Relaxed point defects in SmBi3O6 (Pa-3)

Each is one defect in a periodic cell, named by the atoms that it adds and removes. Nearby atoms may have rearranged, and its site needn't be the most stable one. Unless it was free, the lattice is the bulk crystal's, which may come from another functional.

Sm in place of one O atom (Bi24O47Sm9, charge -2, atomic moments summing to 0.7 μB), loosely relaxed in r2SCAN:
80
Lattice="11.2008 0 0 0 11.2008 0 0 0 11.2008" pbc="T T T"
Bi 2.869 10.842 0.07
Bi 5.682 2.895 0.331
Bi 11.086 8.384 0.324
Bi 2.73 5.552 0.481
O 1.605 3.399 0.905
Bi 10.943 5.021 0.982
O 7.281 4.232 1.112
O 9.586 9.755 1.082
O 3.904 1.211 1.268
O 4.355 9.441 1.285
O 10.132 1.585 1.48
O 6.734 7.327 1.474
O 4.145 4.567 1.816
O 1.567 10.214 1.757
O 6.983 1.473 1.928
O 10.19 7.112 2.143
O 2.156 6.811 2.224
Sm 8.612 2.957 2.722
Bi 10.93 0.073 2.815
Bi 5.465 0.204 2.778
Sm 2.846 2.775 2.754
Sm 8.463 8.438 2.837
Bi 6.006 5.76 2.878
Sm 3.082 8.714 2.9
Sm 0.438 6.006 3.632
O 1.22 1.435 3.711
O 4.685 7.308 3.655
O 7.121 10.142 3.946
O 4.556 1.718 4.028
O 9.872 4.605 4.127
O 7.592 6.819 4.219
O 9.517 1.35 4.304
O 1.695 4.17 4.3
O 7.183 3.669 4.388
O 9.818 9.446 4.432
O 4.073 9.785 4.75
Bi 0.124 2.79 5.272
Bi 3.371 5.733 5.276
Bi 5.664 8.469 5.406
Bi 8.502 10.935 5.496
Bi 8.421 5.274 5.626
Bi 2.831 0.302 5.724
Bi 5.689 2.895 5.76
Bi 11.115 8.195 6.146
O 7.168 1.544 6.635
O 1.373 1.762 6.795
O 4.321 7.346 6.823
O 9.4 7.071 6.874
O 1.958 9.993 7.039
O 9.996 3.897 7.059
O 6.664 9.647 7.14
O 4.119 1.079 7.246
O 3.478 4.546 7.166
O 6.636 4.257 7.366
O 9.837 9.929 7.472
O 1.09 6.944 7.674
Sm 8.281 2.771 8.322
Bi 0.351 11 8.349
Sm 2.821 2.769 8.394
Bi 5.148 5.439 8.422
Sm 2.772 8.286 8.398
Bi 5.851 11.188 8.417
Bi 10.769 5.419 8.544
Sm 8.326 8.495 8.452
O 0.989 3.861 9.133
O 4.383 9.828 9.336
O 9.664 1.104 9.464
O 8.709 4.582 9.488
O 6.886 6.878 9.504
O 4.529 3.778 9.747
O 1.069 9.478 9.761
O 1.848 1.233 9.935
O 7.355 10.057 9.892
O 6.957 1.874 10.057
O 9.651 7.698 10.097
O 3.774 7.193 10.285
Bi 0.187 2.443 10.705
Bi 5.531 8.414 10.862
Bi 8.203 5.968 11.028
Bi 8.398 0.36 11.113

Bi in place of one O atom (Bi25O47Sm8, charge +1), relaxed in r2SCAN:
80
Lattice="11.2008 0 0 0 11.2008 0 0 0 11.2008" pbc="T T T"
Bi 2.842 5.354 0.109
Bi 2.825 10.826 0.057
Bi 5.711 2.805 0.337
Bi 11.157 8.403 0.327
O 7.417 4.068 0.944
O 1.531 3.657 1.242
O 4.119 9.234 1.194
O 9.441 9.836 1.197
O 3.945 1.157 1.291
O 1.607 6.986 1.26
O 10.187 1.711 1.439
O 6.605 7.362 1.568
O 1.35 10.003 1.596
O 4.379 4.417 1.712
O 6.717 1.543 2.022
O 9.97 7.142 1.958
Sm 3.068 2.787 2.714
Bi 10.818 11.174 2.653
Bi 5.349 0.076 2.819
Sm 8.353 2.885 2.799
Bi 0.251 5.854 2.778
Sm 2.728 8.444 2.844
Bi 5.86 5.774 2.861
Sm 8.35 8.432 2.889
O 1.422 1.238 3.572
O 4.239 6.921 3.693
O 9.534 4.865 3.883
O 7.097 10.21 4.029
O 9.272 1.209 4.08
O 1.051 7.311 4.129
O 4.507 1.484 4.211
Bi 0.168 2.916 4.202
O 1.99 4.143 4.276
O 9.818 9.374 4.419
O 7 3.721 4.475
O 7.242 7.024 4.486
O 3.64 9.857 4.582
Bi 5.543 8.474 5.335
Bi 8.501 10.992 5.493
Bi 2.788 0.323 5.635
Bi 8.336 5.323 5.583
Bi 2.78 5.895 5.745
Bi 5.684 2.764 5.962
Bi 11.133 8.396 5.952
O 7.206 1.401 6.676
O 9.626 6.98 6.728
O 4.263 7.403 6.773
Bi 0.194 2.446 7.006
O 9.755 3.888 6.995
O 1.812 10.048 7.032
O 3.718 4.432 7.072
O 6.679 9.235 7.097
O 1.443 6.813 7.343
O 4.002 1.162 7.363
O 6.68 4.054 7.592
O 10.015 9.664 7.59
Bi 5.315 5.55 8.42
Bi 10.931 5.579 8.411
Sm 8.39 8.273 8.387
Sm 2.845 8.416 8.381
Bi 5.92 11.035 8.38
Sm 8.318 2.68 8.452
Sm 2.991 2.907 8.646
Bi 0.23 10.915 8.586
O 4.364 9.902 9.474
O 9.634 0.952 9.615
O 7.127 6.588 9.568
O 1.467 4.526 9.672
O 4.51 4.072 9.849
O 9.311 4.313 9.777
O 10.059 7.172 9.784
O 1.276 9.328 9.84
O 7.492 9.91 9.783
O 6.765 1.602 9.869
O 3.93 7.067 10.065
O 1.768 1.531 10.161
Bi 5.481 8.356 10.941
Bi 0.203 2.807 10.976
Bi 8.314 0.238 11.116
Bi 8.46 5.784 11.072

Bi in place of one O atom (Bi25O47Sm8, charge +3), loosely relaxed in r2SCAN:
80
Lattice="11.2008 0 0 0 11.2008 0 0 0 11.2008" pbc="T T T"
Bi 5.745 2.845 0.247
Bi 2.781 5.416 0.222
Bi 11.078 8.502 0.181
O 9.508 9.756 0.988
O 7.368 4.101 1.051
O 4.586 9.558 1.107
O 1.431 3.646 1.219
O 3.833 1.314 1.35
O 10.203 1.745 1.512
O 6.633 7.256 1.463
O 1.721 10.308 1.552
O 4.136 4.588 1.677
O 1.929 6.806 1.72
O 6.814 1.365 1.786
O 10.043 7.177 2.051
Sm 3.248 8.565 2.519
Bi 11.014 0.168 2.725
Sm 8.204 8.456 2.728
Bi 5.321 0.201 2.81
Sm 8.382 2.696 2.791
Sm 2.889 2.809 2.81
Bi 0.185 5.101 2.76
Bi 5.918 5.674 2.788
Bi 0.293 7.977 3.425
O 1.268 1.4 3.736
O 4.471 7.009 3.729
O 9.677 4.335 3.915
O 7.111 10.181 3.91
O 4.59 1.808 4.121
O 9.415 1.106 4.175
O 7.451 6.79 4.184
O 1.489 4.163 4.336
O 7.016 3.698 4.42
O 9.8 8.956 4.457
O 3.915 9.68 4.481
Bi 0.07 2.702 5.317
Bi 5.466 8.391 5.309
Bi 8.365 5.252 5.459
Bi 8.377 10.892 5.513
Bi 2.801 0.254 5.753
Bi 2.733 6.006 5.785
Bi 5.712 2.747 5.881
Bi 10.939 8.329 6.396
O 7.349 1.422 6.524
O 1.463 1.875 6.771
O 4.107 7.454 6.765
O 3.65 4.475 6.923
O 9.382 7.001 6.931
O 1.834 9.98 7.036
O 10.133 3.844 7.068
O 6.735 9.544 7.054
O 4.129 1.025 7.308
O 6.839 4.227 7.422
O 1.404 6.729 7.365
O 9.972 9.728 7.685
Sm 2.829 2.83 8.386
Sm 8.404 2.758 8.361
Bi 10.839 5.387 8.439
Bi 5.343 5.453 8.397
Bi 5.914 11.081 8.362
Sm 8.269 8.334 8.516
Sm 2.782 8.41 8.477
Bi 0.322 11.178 8.455
O 4.505 9.675 9.192
O 1.199 4.138 9.326
O 9.741 1.063 9.479
O 7.08 6.492 9.605
O 4.552 3.923 9.669
O 1.043 9.585 9.745
O 9.292 4.335 9.803
O 7.42 9.999 9.879
O 6.994 1.883 9.951
O 9.793 7.474 10.019
O 1.685 1.444 10.091
O 3.801 7.154 10.3
Bi 5.577 8.349 10.802
Bi 0.124 2.771 10.874
Bi 8.412 0.323 11.069
Bi 8.428 5.801 11.145
Bi 2.938 11.066 11.197

Bi in place of one O atom (Bi25O47Sm8, charge +5), relaxed in r2SCAN:
80
Lattice="11.2008 0 0 0 11.2008 0 0 0 11.2008" pbc="T T T"
Bi 2.932 5.24 0.013
Bi 11.085 8.363 0.068
Bi 2.82 10.967 0.1
Bi 5.698 2.74 0.287
O 9.444 9.549 0.722
O 7.304 4.116 1.046
O 1.553 3.591 1.068
O 4.39 9.694 1.149
O 3.88 1.299 1.277
O 10.222 2.068 1.517
O 4.256 4.406 1.581
O 6.764 1.425 1.825
O 5.934 7.54 1.771
O 1.857 6.5 2.118
O 1.534 9.413 2.139
O 10.253 7.227 2.165
Bi 0.26 4.994 2.393
Sm 3.585 8.104 2.561
Bi 10.927 0.297 2.684
Sm 8.375 2.791 2.745
Sm 8.309 8.504 2.678
Bi 5.308 0.127 2.84
Sm 2.915 2.794 2.794
Bi 5.95 5.521 2.817
Bi 0.497 8.115 3.414
O 1.319 1.293 3.72
O 7.668 6.737 3.941
O 10.038 9.479 3.94
O 9.747 4.41 3.954
O 7.154 10.146 3.957
O 9.425 1.148 4.112
O 1.436 4.237 4.093
O 4.488 1.73 4.157
O 4.379 6.449 4.159
O 6.963 3.809 4.341
O 4.124 9.42 4.354
Bi 0.034 2.828 5.23
Bi 8.42 5.309 5.389
Bi 5.613 8.317 5.426
Bi 8.447 10.916 5.46
Bi 2.794 0.351 5.705
Bi 2.869 6.055 5.735
Bi 5.692 2.76 5.869
O 7.357 1.387 6.493
Bi 11.094 8.405 6.518
O 1.548 1.956 6.619
O 3.782 4.498 6.83
O 9.416 7.052 6.832
O 4.074 7.541 6.85
O 10.134 3.754 7.039
O 6.59 9.431 7.111
O 1.796 10.053 7.056
O 4.173 1.208 7.231
O 6.726 4.095 7.594
O 1.228 7.092 7.628
O 10.025 9.67 7.854
Sm 8.403 2.725 8.322
Sm 2.82 2.868 8.311
Bi 10.823 5.444 8.398
Bi 5.352 5.497 8.399
Bi 5.863 11.187 8.4
Bi 0.321 0.029 8.467
Sm 8.263 8.319 8.484
Sm 2.788 8.558 8.541
O 1.29 4.312 9.368
O 9.731 1.072 9.536
O 4.158 10.236 9.623
O 7.021 6.536 9.674
O 6.898 1.681 9.832
O 4.347 4.12 9.758
O 9.274 4.306 9.821
O 1.027 9.688 9.818
O 7.389 10.028 9.772
O 1.788 1.449 9.934
O 9.825 7.223 9.91
O 3.768 7.319 10.389
Bi 0.156 2.746 10.773
Bi 5.515 8.465 10.947
Bi 8.38 0.257 11.014
Bi 8.408 5.749 11.091

Bi in place of one O atom (Bi25O47Sm8, charge -1), loosely relaxed in r2SCAN:
80
Lattice="11.2008 0 0 0 11.2008 0 0 0 11.2008" pbc="T T T"
Bi 2.852 10.761 0.024
Bi 2.888 5.399 0.145
Bi 0.008 8.416 0.169
Bi 5.683 2.826 0.483
O 7.496 3.988 0.886
O 1.41 7.013 1.067
O 4.139 9.23 1.13
O 1.568 3.768 1.296
O 3.833 1.112 1.439
O 6.69 7.345 1.418
O 9.29 10.1 1.358
O 10.287 1.859 1.529
O 1.322 9.995 1.466
O 4.521 4.121 1.815
O 9.929 7.214 1.858
O 6.622 1.615 2.229
Bi 10.785 0.032 2.649
Bi 0.072 5.818 2.726
Sm 2.648 8.41 2.749
Sm 2.931 2.772 2.82
Sm 8.375 2.903 2.839
Bi 5.927 5.87 2.814
Sm 8.35 8.538 2.798
Bi 5.24 0.091 2.874
O 4.192 6.891 3.417
O 9.377 5.027 3.786
O 1.365 1.269 3.905
O 1 7.219 4.04
O 7.096 10.236 4.05
O 9.343 1.184 4.092
O 4.402 1.454 4.301
O 6.982 7.256 4.302
O 3.167 9.877 4.333
O 9.825 9.347 4.386
O 7.069 3.732 4.544
O 1.924 4.106 4.478
Bi 0.061 2.89 4.682
Bi 5.623 8.567 5.327
Bi 8.532 10.908 5.514
Bi 2.68 0.322 5.624
Bi 8.271 5.372 5.619
Bi 2.888 5.83 5.712
Bi 0.056 8.384 5.889
Bi 5.668 2.801 5.961
O 7.183 1.397 6.57
O 9.577 4.093 6.692
O 9.811 6.936 6.76
O 4.496 7.295 6.774
O 7.066 9 6.819
O 1.778 9.934 7.107
O 3.685 4.434 7.193
O 1.553 6.788 7.164
Bi 0.391 2.216 7.396
O 10.048 9.699 7.444
O 6.708 4.037 7.536
O 4.255 1.288 7.596
Bi 10.905 5.484 8.225
Bi 5.897 11.187 8.244
Sm 8.436 2.671 8.271
Sm 2.964 8.347 8.328
Bi 5.368 5.56 8.449
Sm 8.499 8.276 8.361
Bi 0.237 10.793 8.643
Sm 3.117 2.883 8.792
O 4.44 9.915 9.399
O 7.196 6.621 9.531
O 6.718 1.478 9.57
O 9.298 4.345 9.576
O 9.656 1.007 9.659
O 10.168 7.048 9.705
O 1.654 4.588 9.796
O 7.699 9.815 9.836
O 4.578 4.148 10.016
O 4.056 7.033 9.99
O 1.613 9.024 9.964
O 1.779 1.581 10.313
Bi 5.542 8.409 10.861
Bi 8.245 0.281 11.04
Bi 0.231 2.883 11.016
Bi 8.526 5.764 10.988

Bi in place of one O atom (Bi25O47Sm8, charge +2, atomic moments summing to 0.8 μB), loosely relaxed in r2SCAN:
80
Lattice="11.2008 0 0 0 11.2008 0 0 0 11.2008" pbc="T T T"
Bi 2.928 11.072 0.009
Bi 2.832 5.374 0.219
Bi 11.052 8.479 0.246
Bi 5.757 2.848 0.271
O 9.502 9.772 1.023
O 7.374 4.105 1.085
O 4.533 9.531 1.109
O 1.545 3.628 1.151
O 3.836 1.317 1.35
O 10.226 1.702 1.529
O 6.621 7.239 1.461
O 2.007 6.784 1.636
O 1.699 10.331 1.57
O 4.187 4.567 1.693
O 6.821 1.367 1.801
O 9.921 7.127 1.964
Sm 3.202 8.551 2.536
Bi 0.057 5.099 2.67
Sm 8.2 8.458 2.745
Bi 11.025 0.129 2.75
Bi 5.316 0.189 2.822
Sm 8.395 2.699 2.809
Sm 2.884 2.824 2.82
Bi 5.928 5.671 2.814
Bi 0.305 7.852 3.496
O 1.267 1.402 3.738
O 4.458 7.005 3.744
O 9.65 4.36 3.948
O 7.088 10.197 3.915
O 4.588 1.793 4.138
O 9.427 1.121 4.209
O 7.431 6.814 4.218
O 1.443 4.18 4.268
O 7.017 3.676 4.432
O 9.797 8.946 4.426
O 3.942 9.703 4.471
Bi 0.075 2.727 5.286
Bi 5.468 8.396 5.309
Bi 8.366 5.285 5.514
Bi 8.393 10.88 5.521
Bi 2.798 0.252 5.747
Bi 2.725 6.012 5.758
Bi 5.73 2.738 5.892
Bi 11.005 8.319 6.426
O 7.366 1.406 6.561
O 1.459 1.878 6.753
O 4.097 7.457 6.753
O 3.656 4.457 6.88
O 9.37 7 6.923
O 1.832 9.968 7.023
O 10.109 3.884 7.057
O 6.709 9.548 7.07
O 4.115 1.013 7.312
O 6.861 4.234 7.423
O 1.426 6.71 7.368
O 9.908 9.831 7.633
Sm 2.828 2.827 8.363
Sm 8.417 2.766 8.37
Bi 10.826 5.395 8.447
Bi 5.341 5.46 8.392
Bi 5.913 11.092 8.375
Sm 2.789 8.406 8.482
Sm 8.288 8.372 8.498
Bi 0.31 11.159 8.46
O 4.496 9.696 9.206
O 1.173 4.11 9.286
O 9.768 1.093 9.504
O 4.582 3.89 9.638
O 7.059 6.541 9.585
O 1.035 9.555 9.742
O 9.293 4.358 9.803
O 7.433 10.027 9.878
O 7.02 1.9 9.97
O 9.768 7.496 10.036
O 1.696 1.452 10.088
O 3.87 7.123 10.213
Bi 5.58 8.351 10.799
Bi 0.153 2.776 10.886
Bi 8.431 0.341 11.083
Bi 8.411 5.841 11.151

Bi in place of one O atom (Bi25O47Sm8, charge +4, atomic moments summing to 0.7 μB), loosely relaxed in r2SCAN:
80
Lattice="11.2008 0 0 0 11.2008 0 0 0 11.2008" pbc="T T T"
Bi 11.068 8.396 0.053
Bi 5.65 2.751 0.224
Bi 2.838 5.351 0.189
Bi 2.846 10.863 0.181
O 9.483 9.643 0.776
O 7.255 4.088 0.961
O 4.594 9.772 1.108
O 1.378 3.772 1.226
O 3.724 1.223 1.435
O 10.069 1.909 1.431
O 4.204 4.427 1.586
O 6.75 1.403 1.843
O 5.95 7.523 1.808
O 1.783 9.585 1.789
O 2.115 6.57 1.89
O 10.352 7.399 2.138
Sm 3.7 8.156 2.501
Bi 10.829 0.348 2.681
Sm 8.327 2.805 2.724
Sm 8.292 8.484 2.698
Sm 2.862 2.823 2.822
Bi 0.321 5.293 2.75
Bi 5.935 5.534 2.83
Bi 5.293 0.19 2.865
Bi 0.572 8.424 3.357
O 1.185 1.429 3.655
O 9.731 4.342 3.934
O 7.706 6.662 3.889
O 7.153 10.117 3.934
O 9.349 1.146 4.095
O 9.935 9.365 4.133
O 4.477 1.811 4.18
O 4.396 6.463 4.151
O 6.95 3.758 4.374
O 1.557 4.223 4.36
O 4.077 9.406 4.416
Bi 0.07 2.794 5.275
Bi 8.427 5.264 5.402
Bi 5.569 8.278 5.441
Bi 8.413 10.893 5.462
Bi 2.788 0.271 5.735
Bi 2.815 6.026 5.744
Bi 5.675 2.764 5.875
Bi 11.091 8.337 6.418
O 7.34 1.411 6.491
O 1.512 1.86 6.67
O 9.402 7.052 6.772
O 3.714 4.484 6.882
O 4.094 7.522 6.875
O 10.087 3.811 7.029
O 6.605 9.444 7.077
O 1.839 10.016 7.075
O 4.117 1.064 7.239
O 6.788 4.181 7.51
O 1.253 6.996 7.553
O 10.058 9.633 7.754
Sm 8.374 2.734 8.319
Sm 2.813 2.819 8.362
Bi 5.326 5.428 8.413
Bi 10.81 5.417 8.389
Bi 5.885 11.127 8.361
Bi 0.327 0.02 8.469
Sm 8.28 8.307 8.45
Sm 2.787 8.495 8.545
O 1.194 4.195 9.261
O 9.736 1.096 9.507
O 4.364 9.959 9.475
O 7.042 6.495 9.628
O 4.49 3.919 9.688
O 7.454 10.03 9.727
O 9.276 4.304 9.826
O 1.032 9.668 9.79
O 6.921 1.77 9.869
O 9.768 7.281 9.925
O 1.711 1.458 10.005
O 3.753 7.348 10.509
Bi 0.147 2.799 10.81
Bi 5.572 8.469 10.867
Bi 8.384 0.297 11.011
Bi 8.396 5.744 11.08

Bi in place of one O atom (Bi25O47Sm8, charge -2, atomic moments summing to 0.7 μB), loosely relaxed in r2SCAN:
80
Lattice="11.2008 0 0 0 11.2008 0 0 0 11.2008" pbc="T T T"
Bi 8.302 0.317 0.02
Bi 2.842 10.813 0.012
Bi 2.785 5.344 0.131
Bi 11.157 8.452 0.209
Bi 5.747 2.816 0.336
O 7.404 4.122 0.924
O 4.127 9.239 1.111
O 1.534 6.981 1.222
O 1.465 3.773 1.264
O 3.813 1.107 1.37
O 10.078 1.7 1.437
O 9.269 9.936 1.373
O 6.657 7.284 1.526
O 1.378 10.122 1.478
O 4.214 4.595 1.776
O 6.837 1.524 1.916
O 9.942 7.17 1.886
Bi 10.796 0.064 2.688
Sm 2.961 2.802 2.744
Bi 5.283 0.08 2.823
Sm 8.362 2.923 2.804
Bi 0.168 5.893 2.792
Sm 2.704 8.514 2.778
Bi 5.826 5.839 2.886
Sm 8.353 8.462 2.908
O 1.237 1.448 3.519
O 4.266 7.087 3.621
O 9.351 5.074 3.809
O 9.277 1.195 4.068
O 4.652 1.709 4.06
O 1.029 7.37 4.109
O 3.705 10.028 4.133
O 7.064 10.202 4.104
O 1.958 4.116 4.435
O 7.058 3.643 4.541
O 7.017 7.253 4.456
O 9.823 9.321 4.469
Bi 0.071 2.979 4.568
Bi 5.511 8.563 5.306
Bi 8.525 10.965 5.53
Bi 8.27 5.375 5.643
Bi 2.882 5.829 5.738
Bi 2.774 0.288 5.853
Bi 5.682 2.725 5.919
Bi 0.008 8.415 5.97
O 7.213 1.385 6.641
O 9.656 7.003 6.743
O 9.63 4.128 6.795
O 4.521 7.156 6.832
O 2.213 9.658 6.757
Bi 0.243 1.763 7.141
O 3.644 4.363 7.149
O 6.81 9.332 7.061
O 1.52 6.681 7.217
O 4.061 1.077 7.548
O 6.714 4.077 7.501
O 10.032 9.665 7.584
Sm 8.4 2.731 8.317
Bi 10.862 5.459 8.264
Sm 2.977 8.266 8.351
Sm 8.43 8.29 8.395
Bi 6.015 11.014 8.385
Bi 5.297 5.465 8.455
Sm 2.912 2.799 8.675
Bi 11.133 10.729 9.104
O 4.528 9.73 9.312
O 1.39 4.398 9.647
O 7.152 6.629 9.555
O 9.588 1.131 9.657
O 9.298 4.371 9.671
O 10.089 7.162 9.781
O 7.551 9.937 9.802
O 6.802 1.808 9.896
O 4.445 3.952 9.899
O 1.554 9.014 9.891
O 4.081 6.983 10.105
O 1.689 1.522 10.326
Bi 5.554 8.346 10.912
Bi 0.159 2.883 10.96
Bi 8.493 5.831 11.05

Bi in place of one Sm atom (Bi25O48Sm7, charge +2), loosely relaxed in r2SCAN:
80
Lattice="11.2008 0 0 0 11.2008 0 0 0 11.2008" pbc="T T T"
Bi 2.811 5.369 0.018
Bi 2.745 10.941 0.147
Bi 5.728 2.828 0.292
Bi 11.087 8.405 0.291
O 7.387 4.087 1.001
O 4.054 9.288 1.117
O 9.515 9.707 1.054
O 1.523 3.63 1.185
O 4.244 4.678 1.445
O 1.901 6.779 1.443
O 3.628 1.302 1.5
O 10.079 1.595 1.509
O 6.662 7.305 1.479
O 1.441 10.258 1.745
O 6.853 1.396 1.918
O 10.016 6.98 1.886
Bi 2.838 2.885 2.715
Bi 5.887 5.752 2.746
Bi 5.433 0.035 2.832
Bi 10.939 0.162 2.833
Sm 8.413 2.814 2.755
Bi 0.358 5.78 2.833
Sm 2.78 8.436 2.818
Sm 8.404 8.377 2.796
O 1.102 1.736 3.636
O 4.432 7.068 3.684
O 7.127 10.184 3.888
O 9.861 4.332 4.052
O 1.008 7.395 4.1
O 7.498 6.732 4.17
O 4.792 1.412 4.297
O 7.063 3.643 4.411
O 9.713 1.495 4.543
O 9.702 9.275 4.476
O 3.894 9.713 4.577
O 1.379 4.352 4.86
Bi 11.175 2.877 5.247
Bi 5.458 8.381 5.28
Bi 8.359 5.228 5.506
Bi 8.364 10.837 5.618
Bi 2.813 0.277 5.669
Bi 2.745 5.944 5.816
Bi 5.711 2.726 5.859
Bi 11.038 8.382 5.916
O 7.241 1.441 6.694
O 1.204 1.88 6.665
O 9.497 7.038 6.682
O 4.214 7.483 6.828
O 10.059 3.68 6.908
O 3.662 4.444 7.049
O 6.848 9.596 6.976
O 1.895 10.029 7.013
O 4.011 1.062 7.271
O 6.844 4.234 7.441
O 1.486 6.687 7.4
O 9.935 9.847 7.439
Sm 2.762 2.782 8.345
Bi 10.851 5.424 8.296
Sm 8.353 2.73 8.384
Bi 5.301 5.434 8.415
Sm 2.783 8.436 8.427
Sm 8.414 8.354 8.399
Bi 0.3 11.113 8.394
Bi 5.935 11.076 8.385
O 1.099 4.135 9.288
O 4.442 9.772 9.305
O 7.082 6.672 9.507
O 9.761 1.104 9.564
O 4.529 3.813 9.69
O 9.29 4.389 9.688
O 7.493 10.012 9.742
O 1.07 9.581 9.768
O 9.95 7.378 9.909
O 6.949 1.805 9.965
O 1.63 1.469 10.065
O 3.91 7.069 10.136
Bi 0.114 2.77 10.857
Bi 5.453 8.395 10.896
Bi 8.411 5.879 11.029
Bi 8.425 0.283 11.094

Bi in place of one Sm atom (Bi25O48Sm7, charge +1, atomic moments summing to 0.9 μB), relaxed in r2SCAN:
80
Lattice="11.2008 0 0 0 11.2008 0 0 0 11.2008" pbc="T T T"
Bi 2.806 5.377 0.038
Bi 2.753 10.901 0.14
Bi 5.718 2.843 0.296
Bi 11.073 8.411 0.31
O 7.359 4.105 0.999
O 4.077 9.266 1.124
O 9.505 9.727 1.062
O 1.544 3.618 1.186
O 4.267 4.723 1.436
O 1.891 6.781 1.438
O 3.627 1.265 1.507
O 10.101 1.631 1.469
O 6.661 7.31 1.475
O 1.444 10.192 1.708
O 6.854 1.395 1.91
O 10.005 6.989 1.888
Bi 2.812 2.831 2.736
Bi 5.882 5.754 2.743
Bi 5.428 0.039 2.822
Bi 10.912 0.162 2.802
Sm 8.418 2.816 2.776
Bi 0.318 5.744 2.849
Sm 2.771 8.417 2.813
Sm 8.397 8.39 2.788
O 1.156 1.633 3.603
O 4.424 7.057 3.678
O 7.114 10.166 3.878
O 9.769 4.475 3.977
O 1.001 7.357 4.104
O 7.476 6.784 4.183
O 9.513 1.334 4.344
O 4.806 1.403 4.307
O 7.055 3.658 4.419
O 9.729 9.286 4.446
O 3.868 9.698 4.58
O 1.417 4.34 4.824
Bi 11.198 2.854 5.315
Bi 5.457 8.392 5.289
Bi 8.366 5.277 5.483
Bi 8.387 10.869 5.547
Bi 2.833 0.282 5.692
Bi 2.748 5.913 5.787
Bi 5.736 2.727 5.876
Bi 11.052 8.388 5.907
O 7.293 1.465 6.697
O 9.514 7.055 6.669
O 1.276 1.833 6.767
O 4.234 7.463 6.835
O 10.075 3.809 7.005
O 3.651 4.42 7.049
O 6.768 9.57 7
O 1.915 10.028 7.03
O 4.064 1.042 7.289
O 1.488 6.682 7.355
O 9.955 9.852 7.428
O 6.822 4.218 7.475
Bi 10.861 5.442 8.333
Sm 2.779 2.765 8.374
Sm 8.365 2.771 8.403
Bi 5.294 5.437 8.419
Sm 2.797 8.413 8.418
Sm 8.403 8.381 8.38
Bi 0.328 11.099 8.408
Bi 5.932 11.076 8.374
O 1.115 4.116 9.269
O 4.442 9.769 9.304
O 7.069 6.671 9.487
O 9.773 1.137 9.554
O 4.54 3.82 9.708
O 9.307 4.411 9.74
O 7.511 10.026 9.745
O 1.109 9.547 9.775
O 6.968 1.842 9.987
O 9.865 7.455 9.951
O 1.626 1.44 10.084
O 3.912 7.07 10.136
Bi 0.113 2.763 10.862
Bi 5.462 8.392 10.888
Bi 8.384 5.905 11.043
Bi 8.427 0.311 11.084
